Relaxed structures: Pnma Co2Si(001) on P4/mbm Nb3Si2(110)

2 cells of Co2Si(001) on 1 of Nb3Si2(110), with [010] along [001]; the film is strained by −1.0% and −4.4% in the plane and +2.8% along its normal. The learned potential PET-MAD placed the film on the substrate, for up to three pairs of terminations. DFT then relaxed up to 6 Å on each side of the interface, with the rest of the substrate held and the rest of the film rigid, and the same atoms of each slab alone.

The interface (32 Co, 18 Nb and 28 Si atoms), relaxed in r2SCAN+rVV10:
78
Lattice="3.4974 0 0 0 9.5031 0 0 0 40.32" pbc="T T F"
Si 3.496 5.939 6.611
Si 0.001 8.319 6.611
Nb 1.749 0.672 7.005
Nb 1.748 4.081 7.004
Si 3.497 2.375 7.825
Nb 1.749 7.127 8.317
Nb 3.497 0.001 9.086
Nb 3.495 4.751 9.086
Nb 1.748 2.379 9.866
Si 3.497 7.128 10.251
Si 0 1.167 11.455
Si 0 3.585 11.455
Nb 1.749 5.495 11.455
Nb 1.749 8.759 11.455
Si 0 7.127 12.664
Nb 1.749 2.376 13.087
Nb 0 0 13.831
Nb 0 4.752 13.831
Nb 1.749 7.148 14.584
Si 0 2.371 14.957
Nb 1.749 4.02 16.132
Nb 1.749 0.742 16.161
Si 0 5.909 16.238
Si 0 8.356 16.292
Si 0 2.394 17.269
Nb 1.749 7.082 17.792
Nb 0 4.676 18.738
Nb 0 0.092 18.851
Nb 1.749 2.375 18.99
Si 0 7.147 19.658
Co 1.749 8.13 20.547
Co 1.749 3.742 20.749
Si 1.749 5.829 20.821
Si 1.749 0.775 20.961
Co 0 2.127 21.423
Co 0 6.836 21.849
Co 0 9.247 22.046
Co 0 4.49 22.131
Si 1.749 8.108 22.937
Si 1.749 3.322 22.964
Co 1.749 1.067 23.222
Co 1.749 5.82 23.268
Co 0 2.671 24.149
Co 0 7.455 24.195
Si 0 0.417 24.448
Si 0 5.164 24.47
Co 1.749 4.023 25.289
Co 1.749 8.787 25.299
Co 1.749 1.648 25.69
Co 1.749 6.401 25.692
Si 0 2.795 26.509
Si 0 7.546 26.509
Co 0 0.315 26.823
Co 0 5.066 26.823
Co 1.748 3.426 27.742
Co 1.748 8.177 27.742
Si 1.749 0.944 28.054
Si 1.749 5.696 28.054
Co 3.497 2.08 28.856
Co 3.497 6.831 28.856
Co 3.496 4.452 29.247
Co 3.496 9.204 29.247
Si 1.748 3.341 30.085
Si 1.748 8.093 30.085
Co 1.747 1.067 30.389
Co 1.747 5.819 30.389
Co 3.496 2.679 31.267
Co 3.496 7.431 31.267
Si 3.497 0.356 31.547
Si 3.497 5.107 31.547
Co 1.747 3.998 32.479
Co 1.747 8.749 32.479
Co 1.749 1.636 32.788
Co 1.749 6.387 32.788
Si 3.496 2.861 33.628
Si 3.496 7.612 33.628
Co 0.001 0.42 33.797
Co 0.001 5.172 33.797

The slab of P4/mbm Nb3Si2(110) alone (18 Nb and 12 Si atoms), relaxed in r2SCAN+rVV10:
30
Lattice="3.4974 0 0 0 9.5031 0 0 0 26.88" pbc="T T F"
Si 3.496 5.939 6.904
Si 0.001 8.319 6.903
Nb 1.749 0.672 7.297
Nb 1.748 4.081 7.296
Si 3.497 2.375 8.117
Nb 1.749 7.127 8.609
Nb 3.497 0.001 9.378
Nb 3.495 4.751 9.378
Nb 1.748 2.379 10.158
Si 3.497 7.128 10.543
Si 0 1.167 11.748
Si 0 3.585 11.748
Nb 1.749 5.495 11.748
Nb 1.749 8.759 11.748
Si 0 7.127 12.957
Nb 1.749 2.376 13.379
Nb 0 0 14.123
Nb 0 4.752 14.123
Nb 1.749 7.128 14.855
Si 0 2.376 15.296
Nb 1.749 0.743 16.461
Nb 1.749 4.009 16.461
Si 0 5.905 16.521
Si 0 8.35 16.521
Si 0 2.376 17.676
Nb 1.749 7.127 18.062
Nb 0 0.036 18.935
Nb 0 4.716 18.935
Nb 1.749 2.376 19.407
Si 0 7.128 20

The strained slab of Pnma Co2Si(001) alone (32 Co and 16 Si atoms), relaxed in r2SCAN+rVV10:
48
Lattice="3.4974 0 0 0 9.5031 0 0 0 26.88" pbc="T T F"
Co 1.75 3.382 6.874
Co 1.75 8.134 6.874
Si 1.75 0.948 7.036
Si 1.75 5.7 7.036
Co 0.001 2.133 7.919
Co 0.001 6.885 7.919
Co 0.001 4.542 8.165
Co 0.001 9.293 8.165
Si 1.75 3.398 9.126
Si 1.75 8.15 9.126
Co 1.75 1.077 9.415
Co 1.75 5.829 9.415
Co 0.001 2.666 10.329
Co 0.001 7.418 10.329
Si 0.001 0.397 10.609
Si 0.001 5.148 10.609
Co 1.75 4.026 11.45
Co 1.75 8.777 11.45
Co 1.75 1.644 11.853
Co 1.75 6.396 11.853
Si 0.001 2.798 12.667
Si 0.001 7.55 12.667
Co 0.001 0.318 12.981
Co 0.001 5.069 12.981
Co 1.749 3.429 13.9
Co 1.749 8.181 13.9
Si 1.75 0.947 14.212
Si 1.75 5.699 14.212
Co 0 2.083 15.014
Co 0 6.835 15.014
Co 3.497 4.456 15.405
Co 3.497 9.207 15.405
Si 1.749 3.344 16.243
Si 1.749 8.096 16.243
Co 1.748 1.07 16.547
Co 1.748 5.822 16.547
Co 0 2.683 17.425
Co 0 7.434 17.425
Si 0.001 0.359 17.705
Si 0.001 5.111 17.705
Co 1.748 4.001 18.637
Co 1.748 8.752 18.637
Co 1.75 1.639 18.946
Co 1.75 6.39 18.946
Si 0 2.864 19.786
Si 0 7.616 19.786
Co 0.002 0.423 19.955
Co 0.002 5.175 19.955

The interface (32 Co, 18 Nb and 28 Si atoms), relaxed in r2SCAN+rVV10:
78
Lattice="3.4974 0 0 0 9.5031 0 0 0 40.96" pbc="T T F"
Si 3.488 7.126 6.635
Nb 1.752 2.376 7.222
Nb 3.495 0.04 7.722
Nb 0.003 4.71 7.725
Nb 1.748 7.131 8.586
Si 0.002 2.374 8.975
Si 0.001 5.907 10.11
Si 3.497 8.349 10.111
Nb 1.749 0.753 10.169
Nb 1.751 4.001 10.17
Si 0 2.376 11.342
Nb 1.748 7.128 11.77
Nb 0 0 12.493
Nb 0 4.752 12.493
Nb 1.749 2.376 13.237
Si 0 7.127 13.66
Si 0 1.167 14.869
Si 0 3.585 14.869
Nb 1.749 5.495 14.869
Nb 1.749 8.759 14.869
Si 0 7.128 16.046
Nb 1.747 2.393 16.543
Nb 3.496 0.033 17.216
Nb 3.496 4.73 17.244
Nb 1.749 7.096 17.904
Si 3.494 2.387 18.547
Nb 1.746 0.793 19.546
Si 3.496 8.323 19.467
Nb 1.745 3.983 19.616
Si 3.496 5.932 19.561
Co 3.491 2.316 21.016
Co 3.485 7.187 21.359
Si 3.489 4.553 21.595
Si 3.49 9.451 21.577
Co 1.741 1.065 22.327
Co 1.738 5.812 22.297
Co 1.74 3.429 22.584
Co 1.738 8.197 22.769
Si 3.489 2.295 23.456
Si 3.488 7.048 23.64
Co 3.488 0.043 23.883
Co 3.488 4.738 23.867
Co 1.739 1.663 24.761
Co 1.739 6.352 24.797
Si 1.739 4.1 25.082
Si 1.739 8.89 25.101
Co 3.488 2.983 25.901
Co 3.488 7.734 25.91
Co 3.488 0.615 26.311
Co 3.488 5.352 26.323
Si 1.739 1.752 27.128
Si 1.739 6.503 27.128
Co 1.739 4.023 27.443
Co 1.739 8.775 27.443
Co 3.487 2.383 28.361
Co 3.487 7.134 28.361
Si 3.487 4.653 28.673
Si 3.487 9.404 28.673
Co 1.738 1.037 29.476
Co 1.738 5.789 29.476
Co 1.737 3.41 29.867
Co 1.737 8.161 29.867
Si 3.487 2.298 30.704
Si 3.487 7.05 30.704
Co 3.486 0.024 31.008
Co 3.486 4.776 31.008
Co 1.738 1.637 31.887
Co 1.738 6.388 31.887
Si 1.738 4.064 32.166
Si 1.738 8.816 32.166
Co 3.486 2.955 33.098
Co 3.486 7.706 33.098
Co 3.487 0.593 33.407
Co 3.487 5.344 33.407
Si 1.738 1.818 34.247
Si 1.738 6.57 34.247
Co 1.739 4.129 34.416
Co 1.739 8.88 34.416

The slab of P4/mbm Nb3Si2(110) alone (18 Nb and 12 Si atoms), relaxed in r2SCAN+rVV10:
30
Lattice="3.4974 0 0 0 9.5031 0 0 0 26.88" pbc="T T F"
Si 3.488 7.126 6.901
Nb 1.752 2.376 7.488
Nb 3.495 0.04 7.988
Nb 0.003 4.71 7.991
Nb 1.748 7.131 8.852
Si 0.002 2.374 9.242
Nb 1.749 0.753 10.435
Nb 1.751 4.001 10.436
Si 0.001 5.907 10.377
Si 3.497 8.349 10.378
Si 0 2.376 11.609
Nb 1.748 7.128 12.037
Nb 0 0 12.759
Nb 0 4.752 12.759
Nb 1.749 2.376 13.503
Si 0 7.127 13.926
Si 0 1.167 15.135
Si 0 3.585 15.135
Nb 1.749 5.495 15.135
Nb 1.749 8.759 15.135
Si 0 7.127 16.345
Nb 1.749 2.376 16.742
Nb 0 0.007 17.529
Nb 0 4.745 17.529
Nb 1.749 7.127 18.229
Si 0 2.376 18.81
Nb 1.749 0.625 19.572
Nb 1.749 4.126 19.572
Si 0 5.969 20.002
Si 0 8.286 20.002
